Relaxed structures: amorphous SiO2/HfO2 with an oxide layer of 75% Y and 25% Ca

Each slab has the added oxide between SiO2 below and HfO2 above. Learned potentials melted, quenched and relaxed it. DFT then relaxed only its middle, for up to 12 steps.

A slab (Ca2Hf24O107Si24Y6), relaxed in r2SCAN:
163
Lattice="10.5 0 0 0 10.5 0 0 0 29" pbc="T T F"
O 1.267 0.123 5.2
O 0.49 7.967 5.305
O 6.557 0.323 5.395
O 2.345 2.781 5.372
O 9.202 10.196 5.441
O 3.813 0.568 5.512
O 9.549 5.747 5.693
Si 2.338 1.19 5.83
O 5.148 8.707 5.801
Si 0.176 9.542 5.772
O 1.743 5.409 5.857
O 7.135 4.186 6.018
O 4.388 4.452 6.085
Si 0.481 6.482 6.09
O 7.004 6.656 6.114
Si 5.132 10.328 6.057
Si 2.765 4.144 6.227
Si 7.849 10.387 6.325
Si 8.097 5.47 6.394
Si 6.256 7.944 6.732
Si 5.749 4.013 6.909
O 7.51 8.94 6.996
O 1.971 1.234 7.413
O 0.181 9.492 7.387
O 5.652 2.505 7.463
O 7.8 0.941 7.587
O 5.297 0.058 7.683
O 0.517 6.892 7.664
O 2.685 3.723 7.798
O 8.501 5.274 7.969
O 5.387 7.601 8.063
Si 6.307 1.23 8.234
O 5.978 4.854 8.299
Si 2.272 2.344 8.543
Si 0.326 8.301 8.455
Si 5.66 6.306 9.06
O 9.31 7.869 9.065
Si 8.614 6.377 9.15
O 0.803 2.401 9.278
O 3.439 1.77 9.532
O 7.133 6.731 9.717
O 6.441 1.418 9.811
O 1.223 8.631 9.759
O 4.563 6.202 10.16
O 7.643 3.786 10.379
O 9.343 5.758 10.46
O 9.226 1.171 10.582
Si 0.094 2.076 10.672
Si 6.596 2.648 10.852
Si 3.638 2.547 10.953
O 5.133 3.268 11.041
O 2.526 3.668 10.951
Si 8.835 4.452 11.258
O 1.396 6.495 11.329
O 10.07 3.44 11.446
Si 1.401 8.088 11.356
Ca 8.593 8.055 11.514
Y 3.233 5.53 11.645
O 1.018 1.168 11.659
Si 8.449 0.817 11.988
O 2.834 8.518 12.085
O 7.838 9.905 12.119
O 7.303 2.021 12.201
O 3.586 1.706 12.336
O 0.17 8.618 12.284
O 8.18 4.905 12.678
O 9.509 1.294 13.229
Si 0.676 1.163 13.258
O 3.934 6.57 13.498
Si 3.342 8.067 13.601
Si 3.123 2.529 13.681
O 3.579 4.081 13.662
O 8.813 7.301 13.674
O 1.472 2.476 13.825
Si 8.01 5.949 14.009
O 1.047 10.442 14.206
O 6.477 6.289 14.32
Y 8.223 2.89 14.383
O 4.338 9.093 14.356
Hf 0.003 8.296 14.481
O 2.032 8.114 14.599
O 6.189 3.583 14.748
O 3.76 1.654 14.872
Hf 4.815 5.204 14.931
O 8.71 4.968 15.081
O 7.25 1.136 15.221
Y 2.859 10.166 15.523
O 10.457 6.726 15.797
O 9.657 9.332 15.917
Hf 5.608 2.029 15.973
Ca 5.98 8.268 16.034
O 9.674 2.789 16.146
O 4.176 6.687 16.243
O 4.359 3.837 16.438
Hf 10.224 4.764 16.465
O 4.623 0.3 16.789
Y 8.733 0.697 16.932
O 7.117 6.645 17.125
Y 8.981 7.64 17.431
O 6.939 2.073 17.542
O 1.544 5.073 17.636
O 7.54 9.437 17.602
O 2.491 9.27 17.778
O 2.198 2.059 17.918
Hf 3.293 3.921 18.141
O 9.406 5.442 18.051
Hf 3.565 7.255 18.084
Hf 3.707 0.624 18.529
O 5.136 8.25 18.458
O 10.454 0.288 18.749
O 4.567 2.511 18.85
O 4.358 5.525 18.771
Y 6.624 5.734 19.029
O 10.463 7.542 19.104
Hf 1.11 9.115 19.392
Hf 6.65 9.26 19.395
Hf 0.852 2.004 19.453
Hf 6.479 2.073 19.481
O 10.209 3.569 19.477
Hf 0.539 5.379 19.455
O 5.222 0.236 19.666
O 2.413 7.443 19.817
O 7.73 0.484 19.901
O 7.318 3.828 19.878
O 2.19 3.935 19.919
O 7.606 7.521 19.863
O 2.271 0.364 19.978
O 6.356 5.639 21.541
O 6.359 9.135 21.55
O 1.113 2.14 21.551
O 6.359 2.145 21.556
O 1.104 5.643 21.555
O 1.106 9.134 21.557
O 8.885 2.142 21.745
O 3.63 5.639 21.743
O 3.634 9.137 21.744
O 3.637 2.138 21.75
O 8.883 5.642 21.754
O 8.884 9.143 21.758
Hf 2.521 0.388 22.036
Hf 7.772 0.392 22.04
Hf 2.52 3.888 22.034
Hf 7.769 3.892 22.035
Hf 2.516 7.389 22.038
Hf 7.771 7.391 22.035
Hf 5.105 2.139 23.139
Hf 10.356 2.141 23.134
Hf 5.107 5.638 23.126
Hf 10.354 5.641 23.142
Hf 5.105 9.136 23.132
Hf 10.357 9.14 23.144
O 1.15 0.391 23.507
O 6.398 0.388 23.508
O 1.149 3.892 23.507
O 6.399 3.896 23.507
O 1.148 7.391 23.517
O 6.398 7.385 23.503
O 3.959 0.387 23.563
O 9.21 0.397 23.568
O 3.958 3.89 23.56
O 9.207 3.889 23.564
O 3.958 7.389 23.559
O 9.207 7.392 23.569

A slab (Ca2Hf24O107Si24Y6), relaxed in r2SCAN:
163
Lattice="10.5 0 0 0 10.5 0 0 0 29" pbc="T T F"
O 7.506 3.908 5.096
O 5.923 6.235 5.286
O 10.264 2.8 5.374
Si 8.931 3.667 5.882
O 4.933 3.802 5.929
Si 6.281 4.722 5.857
O 3.517 6.931 5.915
O 5.306 8.948 5.928
O 1.143 0.468 6.004
O 2.437 2.69 6.01
O 4.754 1.205 6.222
O 9.44 5.187 6.192
Si 5.055 7.336 6.152
Si 0.943 2.064 6.289
O 1.452 8.335 6.41
Si 3.985 2.627 6.559
O 1.377 5.684 6.735
Si 2.263 7.018 6.918
Si 4.836 10.209 6.886
Si 1.723 9.815 6.989
O 8.547 2.899 7.265
O 6.855 5.044 7.347
O 3.308 9.922 7.314
Si 10.419 5.594 7.413
O 5.298 7.05 7.739
O 0.447 2.175 7.859
O 3.798 2.827 8.163
O 10.167 6.987 8.19
O 5.816 10.239 8.192
Si 6.586 6.3 8.331
Si 9.658 3 8.444
O 7.691 7.498 8.396
O 1.031 9.946 8.41
O 2.628 7.058 8.498
O 10.247 4.505 8.596
Si 9.062 7.536 9.279
O 9.39 9.114 9.611
Si 5.952 0.153 9.737
Si 3.932 2.531 9.704
O 6.25 5.678 9.775
Si 0.423 9.564 9.828
O 9.248 2.519 9.898
O 7.398 0.772 10.03
O 4.938 1.36 10.032
Si 2.313 7.127 10.115
O 2.487 2.104 10.267
O 4.394 3.874 10.513
O 1.15 8.255 10.472
Si 7.942 2.109 10.737
O 9.023 6.734 10.65
O 3.69 7.747 10.724
O 6.924 3.348 10.781
O 5.607 9.481 10.791
O 0.657 0.288 10.86
Si 5.869 4.574 10.884
O 1.843 5.858 10.962
Si 2.056 0.943 11.377
Si 4.224 9.032 11.532
O 3.149 10.245 11.475
Ca 2.548 4.075 12.015
O 8.374 1.755 12.232
O 5.692 5.249 12.307
Y 9.957 6.964 12.556
O 1.966 1.871 12.652
O 4.538 8.556 13.052
Y 6.147 6.924 13.55
O 9.827 10.401 13.516
Si 8.968 1.275 13.613
O 8.206 7.404 13.641
O 9.961 5.229 13.976
O 1.798 3.949 14.142
O 10.033 2.457 14.187
O 0.598 8.117 14.265
O 4.544 1.922 14.424
O 1.884 10.307 14.366
Si 0.26 3.972 14.558
Si 0.393 9.707 14.559
O 7.877 1.153 14.801
Y 2.588 1.872 14.752
Y 3.155 8.537 14.845
O 4.416 6.801 15.29
O 6.703 5.817 15.427
Ca 8.855 6.497 15.67
Y 5.938 2.029 15.926
Si 5.243 5.672 16.112
O 10.466 10.129 16.074
O 0.158 3.818 16.183
O 4.429 4.264 16.178
O 4.039 9.845 16.18
Y 9.292 1.94 16.351
O 7.621 3.336 16.391
O 2.094 8.315 17.721
O 6.089 0.612 17.793
O 5.501 5.827 17.769
O 9.02 8.331 17.791
O 2.224 3.008 17.86
O 9.149 5.584 17.867
O 2.06 0.325 17.986
O 9.081 0.443 18.031
O 2.164 5.549 17.99
O 5.662 3.174 18.104
O 5.691 8.516 18.058
Hf 0.384 9.545 18.114
Hf 3.787 9.504 18.092
O 9.304 3.087 18.222
Hf 7.523 4.13 18.268
Hf 0.545 4.239 18.267
Hf 3.857 4.224 18.265
Hf 7.41 9.533 18.4
Hf 2.112 6.935 19.435
Hf 9.124 6.9 19.431
Hf 2.218 1.636 19.5
Hf 5.696 1.674 19.522
Hf 5.618 6.997 19.5
O 0.361 8.035 19.556
O 3.818 8.012 19.633
Hf 9.254 1.658 19.651
O 4.014 0.246 19.813
O 0.56 2.789 19.791
O 3.9 2.773 19.759
O 7.463 2.751 19.789
O 7.432 8.044 19.808
O 0.366 0.204 19.924
O 0.371 5.51 19.911
O 3.98 5.494 19.912
O 7.347 5.524 19.851
O 7.406 0.227 20.025
O 2.165 1.371 21.626
O 5.666 1.375 21.626
O 9.166 1.37 21.627
O 2.164 6.619 21.61
O 5.662 6.623 21.609
O 9.168 6.619 21.613
O 2.165 4.089 21.811
O 5.667 4.094 21.813
O 9.169 4.089 21.809
O 2.164 9.344 21.817
O 5.666 9.348 21.821
O 9.165 9.344 21.817
Hf 0.417 5.206 22.092
Hf 3.915 5.205 22.091
Hf 7.419 5.205 22.09
Hf 0.415 10.458 22.109
Hf 3.915 10.458 22.108
Hf 7.416 10.459 22.11
Hf 2.166 2.621 23.208
Hf 5.667 2.623 23.208
Hf 9.168 2.623 23.207
Hf 2.164 7.865 23.199
Hf 5.665 7.866 23.199
Hf 9.165 7.867 23.2
O 0.419 1.324 23.585
O 3.917 1.324 23.584
O 7.417 1.326 23.585
O 0.416 3.768 23.627
O 3.915 3.766 23.624
O 7.419 3.768 23.623
O 0.418 6.57 23.569
O 3.914 6.568 23.567
O 7.414 6.571 23.563
O 0.413 9.011 23.63
O 3.913 9.01 23.628
O 7.416 9.011 23.632

A slab (Ca2Hf24O107Si24Y6), relaxed in r2SCAN:
163
Lattice="10.5 0 0 0 10.5 0 0 0 29" pbc="T T F"
O 0.204 5.249 5.234
O 2.096 7.242 5.367
O 9.776 2.42 5.489
O 7.091 1.838 5.635
O 10 7.893 5.59
O 7.37 8.236 5.573
O 4.869 7.239 5.703
O 8.949 10.359 5.698
Si 0.604 6.722 5.855
Si 8.625 1.405 6.121
Si 10.411 3.842 6.071
O 4.255 3.054 6.239
Si 3.409 7.758 6.212
Si 8.78 8.806 6.171
O 3.461 9.398 6.237
Si 6.324 7.329 6.425
Si 5.748 2.313 6.522
O 7.015 5.874 6.614
O 1.421 3.504 6.654
O 5.224 0.851 7.043
O 9.135 4.276 6.984
O 2.651 1.291 7.23
Si 2.862 2.906 7.161
Si 3.783 0.12 7.268
O 6.499 3.457 7.394
Si 7.624 4.631 7.438
O 0.657 6.54 7.472
O 3.221 7.095 7.69
O 8.755 1.414 7.764
O 8.639 8.682 7.82
O 6.136 8.044 7.889
Si 1.826 6.92 8.514
O 3.176 3.6 8.619
O 3.758 9.966 8.729
Si 7.291 8.768 8.779
O 7.843 4.937 9.002
O 7.026 10.352 9.027
Si 8.178 1.005 9.251
O 1.709 8.296 9.393
O 1.77 5.697 9.518
O 7.564 2.381 9.848
Si 2.794 4.512 9.871
Si 3.015 9.206 9.919
Si 8.123 3.869 10.196
O 7.43 7.937 10.165
O 9.215 0.428 10.403
O 4.145 5.255 10.367
O 4.083 8.058 10.41
O 9.705 3.761 10.522
O 1.98 3.675 10.966
O 9.871 7.583 11.094
O 2.4 10.106 11.077
Si 4.096 6.661 11.221
O 7.234 4.394 11.452
Si 8.381 7.849 11.496
Si 0.438 3.613 11.59
Si 9.188 0.092 12.021
O 5.508 6.591 12.01
Y 1.147 8.144 12.112
O 2.803 6.593 12.157
O 0.512 2.172 12.264
O 8.183 9.288 12.259
Si 6.671 5.536 12.418
O 0.357 4.84 12.63
O 7.91 6.642 12.631
O 8.415 1.29 12.809
O 0.061 10.151 12.805
Y 2.105 0.955 12.942
O 3.668 2.784 13.377
O 2.697 9.135 13.443
Ca 2.498 4.88 13.599
O 6.175 4.907 13.829
O 0.068 7.566 14.031
Si 8.384 1.811 14.338
Y 9.716 5.665 14.289
O 9.435 3.061 14.556
O 6.817 2.127 14.663
Hf 4.98 3.081 14.749
Si 3.138 8.284 14.746
O 4.732 8.557 15.012
O 2.972 6.68 15.055
O 1.386 1.804 15.218
Y 6.121 6.815 15.215
Y 10.214 9.3 15.23
Ca 6.105 10.315 15.185
O 8.748 0.657 15.431
O 0.931 4.508 15.367
Si 0.321 2.988 15.55
O 7.557 8.53 15.599
O 4.216 1.529 15.836
O 4.241 4.589 15.778
O 8.082 5.666 15.824
O 2.04 9.011 15.761
O 10.123 2.748 17.001
Hf 2.823 5.385 17.019
Hf 2.73 1.474 17.206
O 9.9 8.376 17.161
O 1.304 6.712 17.44
O 6.319 6.837 17.391
O 6.466 10.45 17.363
O 1.12 0.121 17.459
O 2.122 3.457 17.547
Y 8.089 1.652 17.628
O 6.79 3.531 17.553
Hf 7.871 8.635 17.594
Hf 7.8 5.319 17.734
Hf 2.122 8.683 17.699
O 3.666 7.359 17.899
O 3.571 10.086 18.084
O 9.594 4.905 18.438
O 8.705 10.196 18.533
O 4.212 1.94 18.582
O 4.173 4.999 18.574
O 8.466 7.069 18.764
Hf 0.445 3.403 18.902
Hf 10.466 6.764 18.946
Hf 5.311 0.1 18.963
Hf 5.41 3.443 19.049
Hf 5.189 6.827 19.042
Hf 0.016 0.207 19.134
O 9.488 1.968 19.257
O 6.179 8.693 19.397
O 1.497 1.685 19.523
O 6.566 1.692 19.532
O 6.542 5.239 19.542
O 1.031 8.688 19.47
O 1.278 5.218 19.59
O 0.095 3.457 21.169
O 5.344 3.458 21.174
O 0.094 6.963 21.17
O 5.344 6.957 21.17
O 0.095 10.459 21.171
O 5.344 10.458 21.172
O 2.623 3.461 21.367
O 7.871 3.454 21.367
O 2.622 6.963 21.363
O 7.872 6.959 21.369
O 2.623 10.462 21.366
O 7.873 10.455 21.371
Hf 1.509 1.711 21.654
Hf 6.757 1.705 21.657
Hf 1.508 5.213 21.651
Hf 6.758 5.207 21.656
Hf 1.505 8.712 21.652
Hf 6.758 8.708 21.657
Hf 4.094 3.46 22.759
Hf 9.345 3.456 22.755
Hf 4.092 6.961 22.754
Hf 9.345 6.96 22.757
Hf 4.092 10.459 22.757
Hf 9.345 10.457 22.759
O 0.14 1.711 23.127
O 5.389 1.708 23.131
O 0.141 5.212 23.124
O 5.391 5.212 23.13
O 0.136 8.712 23.127
O 5.383 8.708 23.125
O 2.947 1.712 23.183
O 8.198 1.708 23.184
O 2.948 5.213 23.178
O 8.2 5.207 23.179
O 2.941 8.712 23.182
O 8.193 8.708 23.19

A slab (Ca2Hf24O107Si24Y6), relaxed in r2SCAN:
163
Lattice="10.5 0 0 0 10.5 0 0 0 29" pbc="T T F"
O 7.592 0.254 5.215
O 5.003 0.852 5.206
O 8.409 8.034 5.22
O 10.147 10.115 5.441
O 2.281 0.068 5.492
O 7.334 5.437 5.593
O 4.732 4.597 5.655
Si 8.635 9.6 5.743
O 6.743 2.852 5.761
Si 6.46 1.243 5.875
O 2.041 4.934 5.929
Si 3.574 0.929 6.004
O 3.147 2.494 5.959
O 9.927 5.965 6.025
Si 8.407 6.592 6.051
Si 6.264 4.363 6.21
Si 3.355 4.049 6.343
Si 0.918 10.482 6.39
Si 0.693 5.272 6.796
O 0.814 1.424 7.112
O 8.428 9.501 7.352
O 3.861 0.274 7.479
O 6.341 0.931 7.468
O 0.218 3.897 7.461
O 7.872 6.981 7.543
O 0.94 9.397 7.594
O 5.873 8.886 7.659
O 6.105 4.55 7.842
O 3.555 4.084 7.969
O 1.153 6.205 8.024
Si 7.405 8.448 8.047
Si 5.293 10.36 8.12
Si 0.314 2.493 8.202
O 9.287 2.164 8.595
Si 4.897 4.13 8.883
Si 0.543 9.559 9.186
O 1.349 2.576 9.443
O 9.581 10.239 9.466
Si 0.782 6.498 9.567
O 7.643 8.408 9.626
O 5.456 2.876 9.727
O 5.129 10.225 9.721
O 0.56 8.078 9.805
Si 9.03 1.199 9.905
O 4.625 5.345 9.915
O 9.892 5.741 9.947
O 1.566 0.041 10.013
O 3.904 7.862 10.19
O 7.76 4.1 10.363
O 7.546 1.451 10.505
O 2.032 6.015 10.502
Si 1.269 1.511 10.664
Si 3.634 6.341 10.706
Si 6.723 2.889 10.791
Si 4.676 9.126 10.863
Si 8.737 5.239 10.961
O 10.127 1.573 11.09
Si 7.571 8.132 11.211
O 7.745 6.476 11.454
O 6.042 8.553 11.601
O 3.909 9.875 12.017
O 1.868 1.955 12.06
O 8.562 8.94 12.137
O 6.217 3.019 12.29
O 9.478 4.606 12.257
O 3.955 6.144 12.27
Ca 6.003 0.505 13.014
Ca 6.08 5.342 13.2
O 0.198 6.736 13.308
Hf 0.292 1.614 13.363
O 0.681 10.222 13.492
Si 9.977 5.317 13.646
O 8.835 1.909 13.672
Y 2.393 5.997 13.768
O 4.095 1.393 13.963
Y 9.701 8.644 13.979
Y 3.089 9.915 14.051
O 0.702 4.446 14.301
O 8.666 5.551 14.55
O 5.252 9.432 14.537
O 3.594 4.356 14.86
O 5.544 6.827 14.854
O 2.339 7.797 14.876
O 7.76 8.395 15.034
O 6.638 1.546 15.075
Hf 4.901 2.66 15.133
Si 8.245 1.72 15.186
O 0.793 1.82 15.229
O 6.248 4.283 15.26
Si 6.129 8.296 15.255
O 8.96 0.371 15.741
O 8.665 2.956 16.199
Y 1.878 3.532 16.16
O 10.441 8.808 16.177
O 2.321 10.258 16.179
Hf 7.935 4.764 16.279
Y 4.703 5.686 16.599
Hf 0.275 0.386 16.714
O 3.841 2.326 16.769
Hf 1.838 8.257 16.824
O 6.162 8.335 16.907
O 2.598 5.243 17.267
O 3.679 7.697 17.278
Y 8.374 8.547 17.336
O 8.941 6.287 17.442
O 1.276 2.01 17.749
O 6.587 5.007 17.721
Hf 3.199 0.765 17.984
O 9.508 10.236 18.246
O 1.016 7.175 18.41
O 1.596 9.828 18.358
O 4.775 10.264 18.434
Hf 4.917 8.348 18.711
O 4.659 6.035 18.895
O 0.599 4.629 19.243
Hf 2.603 6.016 19.19
Hf 9.832 6.16 19.237
O 6.787 7.64 19.258
Hf 6.507 5.767 19.609
Hf 1.285 2.741 19.701
O 2.903 1.399 19.822
Hf 0.184 9.778 19.826
O 8.352 4.919 19.928
O 9.44 8.072 19.922
O 2.974 4.278 20.039
O 3.341 7.922 19.978
O 0.05 1.196 20.172
O 1.815 2.782 21.614
O 7.064 2.786 21.625
O 1.812 6.286 21.618
O 7.06 6.288 21.631
O 1.811 9.777 21.614
O 7.058 9.781 21.627
O 4.344 2.782 21.815
O 9.591 2.784 21.819
O 4.343 6.282 21.812
O 9.589 6.283 21.819
O 4.34 9.779 21.82
O 9.587 9.779 21.823
Hf 3.23 1.03 22.097
Hf 8.479 1.031 22.109
Hf 3.229 4.531 22.097
Hf 8.476 4.532 22.112
Hf 3.226 8.03 22.1
Hf 8.473 8.031 22.113
Hf 0.569 2.78 23.202
Hf 5.814 2.78 23.209
Hf 0.563 6.28 23.205
Hf 5.808 6.281 23.212
Hf 0.567 9.777 23.204
Hf 5.812 9.779 23.212
O 1.862 1.028 23.568
O 4.667 1.032 23.631
O 7.109 1.033 23.58
O 9.922 1.031 23.631
O 1.862 4.527 23.571
O 4.665 4.534 23.628
O 7.108 4.528 23.586
O 9.921 4.534 23.633
O 1.862 8.033 23.578
O 4.665 8.027 23.631
O 7.108 8.035 23.591
O 9.92 8.028 23.636

A slab (Ca2Hf24O107Si24Y6), relaxed in r2SCAN:
163
Lattice="10.5 0 0 0 10.5 0 0 0 29" pbc="T T F"
O 1.678 7.81 5.235
O 2.26 10.498 5.468
O 1.025 2.388 5.677
O 1.518 5.007 5.733
O 9.948 6.637 5.7
O 4.038 8.484 5.887
O 7.526 5.428 6.006
Si 1.042 6.544 6.016
Si 2.509 8.99 5.993
Si 2.102 1.363 6.343
O 3.497 2.172 6.333
O 5.747 3.474 6.407
O 9.637 4.157 6.426
O 5.216 6.1 6.367
O 5.687 0.768 6.493
Si 0.705 3.779 6.452
Si 9.001 5.64 6.554
Si 4.978 2.168 6.947
Si 6.244 4.941 6.853
Si 4.938 7.596 6.895
O 6.199 8.6 7.167
O 2.074 9.091 7.545
O 1.365 6.654 7.615
Si 6.011 10.142 7.634
O 1.629 1.094 7.891
O 8.922 6.267 8.046
O 0.963 3.523 8.054
O 7.383 0.137 8.302
O 4.189 7.248 8.263
O 9.574 1.588 8.351
O 6.573 4.87 8.46
Si 1.471 7.997 8.541
O 4.911 2.234 8.59
Si 0.591 2.062 8.695
O 4.709 10.22 8.66
O 10.448 8.305 8.968
Si 8.236 1.189 9.17
O 7.34 2.563 9.301
Si 9.539 7.034 9.321
Si 4.53 1.013 9.612
Si 7.242 4.117 9.733
Si 3.683 6.812 9.758
O 2.386 7.823 9.857
O 0.066 6.055 10.137
O 3.217 5.36 10.248
O 3.107 0.804 10.292
O 0.741 1.793 10.285
O 8.78 4.253 10.281
O 8.391 7.493 10.367
O 8.314 0.702 10.721
O 5.595 1.163 10.817
O 4.92 7.124 10.794
O 6.39 4.784 10.96
Si 1.817 0.967 11.235
Si 9.874 5.039 11.185
Si 6.921 0.788 11.614
Si 5.781 6.107 11.707
O 0.412 4.12 11.956
Si 8.399 7.317 12.002
O 1.175 10.194 11.963
O 2.224 2.077 12.344
Y 2.424 5.157 12.261
O 9.137 5.911 12.332
O 6.862 7.085 12.416
O 6.724 9.923 12.391
O 7.31 1.993 12.689
O 9.136 8.488 12.832
Ca 9.754 2.37 12.917
O 1.904 7.142 12.909
O 4.955 5.441 12.976
Hf 0.811 8.674 13.407
Si 2.241 2.305 13.955
O 2.652 3.867 14.116
Hf 7.647 9.757 14.133
Si 7.003 2.303 14.312
O 0.728 2.046 14.522
O 5.718 3.321 14.512
Si 5.586 5.005 14.473
O 9.422 10.36 14.596
O 3.335 1.397 14.725
O 8.36 2.997 14.798
O 1.568 9.756 14.924
O 6.709 0.858 14.974
O 6.954 5.625 14.98
O 0.262 7.429 14.976
O 7.495 8.272 15.366
O 4.471 5.371 15.571
O 4.073 8.384 15.694
Ca 2.342 6.229 15.878
Hf 3.234 10.126 16.039
Hf 0.114 0.786 16.099
Hf 9.36 8.011 16.122
Y 3.889 3.098 16.244
Y 5.748 7.3 16.503
Y 8.212 4.342 16.701
O 1.863 1.061 16.999
O 2.324 4.246 17.009
O 4.39 0.978 17.119
O 9.208 6.438 17.162
O 10.046 9.508 17.214
O 9.586 1.697 17.435
O 6.48 5.623 17.708
O 6.457 9.248 17.723
O 7.117 2.975 18.125
O 2.822 6.535 18.065
O 2.81 9.483 18.051
O 9.793 4.321 18.191
Y 6.229 0.958 18.27
O 4.432 3.245 18.449
Hf 2.849 1.001 18.838
Hf 2.766 4.527 18.943
Hf 6.14 4.417 19.201
Hf 9.761 6.099 19.151
Y 10.188 2.599 19.33
O 1.828 2.688 19.252
O 8.519 7.848 19.317
O 0.639 7.869 19.319
Hf 2.845 7.982 19.325
Hf 9.909 9.423 19.269
O 4.829 7.893 19.46
Hf 6.662 8.567 19.532
O 0.923 0.272 19.734
O 7.989 10.461 19.721
O 4.609 0.463 19.763
O 1.056 5.344 19.849
O 4.467 5.332 19.871
O 7.995 5.306 19.874
O 2.801 4.069 21.425
O 6.304 4.069 21.427
O 9.804 4.071 21.428
O 2.803 9.319 21.414
O 6.3 9.321 21.415
O 9.803 9.324 21.413
O 2.802 1.345 21.609
O 6.303 1.346 21.612
O 9.802 1.35 21.61
O 2.803 6.593 21.62
O 6.304 6.593 21.618
O 9.803 6.596 21.608
Hf 1.052 0.231 21.896
Hf 4.551 0.229 21.895
Hf 8.053 0.232 21.895
Hf 1.052 5.479 21.909
Hf 4.553 5.479 21.91
Hf 8.053 5.478 21.91
Hf 2.803 2.811 23.005
Hf 6.303 2.811 23.007
Hf 9.803 2.812 23.008
Hf 2.803 8.067 23.001
Hf 6.304 8.068 23.001
Hf 9.803 8.066 22.995
O 1.052 1.662 23.427
O 4.551 1.662 23.425
O 8.053 1.662 23.429
O 1.054 4.105 23.381
O 4.551 4.104 23.38
O 8.052 4.104 23.383
O 1.048 6.917 23.431
O 4.553 6.918 23.433
O 8.056 6.918 23.43
O 1.052 9.357 23.367
O 4.551 9.358 23.368
O 8.049 9.357 23.364

A slab (Ca2Hf24O107Si24Y6), relaxed in r2SCAN:
163
Lattice="10.5 0 0 0 10.5 0 0 0 29" pbc="T T F"
O 5.72 2.302 5.226
O 0.426 2.668 5.16
O 3.056 2.138 5.283
O 8.345 2.953 5.313
O 6.562 4.777 5.791
Si 6.883 3.196 5.921
Si 9.728 3.36 6.021
Si 4.426 1.811 6.074
Si 1.737 2.535 6.116
O 10.031 4.957 6.146
O 4.343 6.039 6.115
O 3.531 8.483 6.194
O 1.696 6.511 6.294
O 4.562 0.267 6.45
Si 3.181 6.99 6.696
Si 5.746 5.693 6.84
O 1.871 3.975 6.885
Si 0.891 5.282 6.986
O 1.403 1.349 7.192
O 6.633 6.939 7.328
Si 4.098 9.515 7.317
O 4.299 2.592 7.497
O 6.863 2.815 7.515
O 9.836 2.84 7.575
O 9.449 0.381 8.05
Si 0.095 1.511 8.148
O 5.412 4.876 8.201
O 5.341 8.984 8.206
Si 5.512 3.273 8.316
O 3.284 7.019 8.33
O 7.892 8.933 8.378
O 0.522 5.616 8.525
Si 6.588 8.017 8.532
O 2.936 9.624 8.468
O 10.235 8.441 9.025
Si 9.134 9.633 8.992
Si 3 8.254 9.402
Si 0.362 6.979 9.495
O 0.685 1.351 9.659
O 5.364 2.85 9.841
O 6.717 7.198 9.968
O 1.723 7.588 10.133
O 8.641 10.291 10.44
O 5.888 0.081 10.562
O 3.252 0.94 10.551
O 3.961 8.769 10.579
O 9.963 6.493 10.692
Si 1.694 1.303 10.972
Si 4.321 10.303 11.073
Si 7.318 0.55 11.175
O 7.391 2.191 11.213
O 6.326 4.803 11.234
Si 6.06 3.207 11.253
Si 6.683 6.402 11.44
O 1.447 2.792 11.582
O 1.33 0.222 12.116
O 8.108 6.153 12.297
Si 9.742 6.189 12.263
Ca 10.018 9.464 12.32
O 5.127 2.783 12.508
O 5.827 7.263 12.45
O 10.278 4.693 12.583
O 7.551 0 12.675
O 4.354 10.244 12.666
Si 0.936 3.585 12.905
O 10.284 7.356 13.208
O 2.299 4.345 13.358
Y 5.956 9.043 13.714
O 0.31 2.569 14.012
Si 5.292 2.796 14.166
Y 2.673 0.257 14.257
O 6.931 2.837 14.37
O 9.722 10.151 14.358
Hf 8.26 1.014 14.53
Ca 7.709 5.057 14.63
O 4.586 4.21 14.706
Si 2.974 4.633 14.805
O 4.553 1.616 14.969
O 8.085 7.851 15.021
O 1.889 8.793 15.087
O 4.348 9.596 15.134
O 2.894 6.167 15.261
O 6.91 10.438 15.278
O 5.565 7.484 15.499
Y 10.303 8.278 15.451
O 9.365 4.42 15.843
O 1.979 3.898 15.857
Hf 3.527 7.967 15.94
O 1.784 1.09 16.098
Hf 0.328 2.679 16.096
Si 7.022 7.665 16.201
O 9.016 1.552 16.262
Y 5.305 0.357 16.793
O 7.316 6.181 16.812
O 0.012 6.698 17.311
O 6.981 8.774 17.416
O 3.481 9.332 17.579
O 10.363 9.346 17.56
Hf 9.005 5.181 17.741
O 3.76 6.841 17.666
O 0.217 3.941 17.828
O 7.303 3.945 17.804
O 3.696 4.13 17.837
Y 1.944 5.438 17.767
O 0.231 1.392 17.961
Y 5.475 5.265 17.957
Hf 2.077 0.375 18.08
Hf 8.936 0.364 18.092
O 3.885 1.368 18.139
O 6.977 1.11 18.185
O 8.714 6.878 19.124
Hf 10.49 7.979 19.097
O 1.78 7.03 19.325
Hf 3.616 8.12 19.302
Hf 7.301 2.766 19.368
Hf 3.552 2.926 19.375
Hf 7.026 8.136 19.418
Hf 0.225 2.784 19.48
O 5.561 6.805 19.457
O 8.991 1.619 19.657
O 1.938 1.669 19.665
O 8.824 9.431 19.701
O 1.932 9.499 19.693
O 5.46 3.762 19.777
O 1.899 4.191 19.819
O 8.959 4.156 19.752
O 5.362 9.362 19.802
O 0.151 3.001 21.473
O 3.654 3.001 21.47
O 7.161 2.999 21.474
O 7.157 8.248 21.465
O 0.151 8.252 21.463
O 3.652 8.253 21.463
O 0.151 0.279 21.657
O 3.655 0.279 21.659
O 7.154 0.276 21.655
O 0.149 5.526 21.665
O 3.651 5.525 21.667
O 7.154 5.525 21.666
Hf 1.901 9.665 21.943
Hf 5.403 9.662 21.947
Hf 8.902 9.659 21.943
Hf 1.899 4.412 21.956
Hf 5.402 4.413 21.957
Hf 8.901 4.408 21.96
Hf 0.15 7 23.049
Hf 3.65 7.001 23.05
Hf 0.151 1.744 23.053
Hf 3.654 1.748 23.052
Hf 7.155 1.741 23.052
Hf 7.152 6.998 23.052
O 1.904 3.038 23.427
O 5.401 3.039 23.427
O 8.903 3.036 23.435
O 1.899 8.292 23.416
O 5.398 8.293 23.422
O 8.902 8.291 23.421
O 1.902 0.597 23.472
O 5.406 0.597 23.475
O 8.9 0.592 23.473
O 8.899 5.849 23.483
O 1.899 5.851 23.48
O 5.402 5.853 23.479
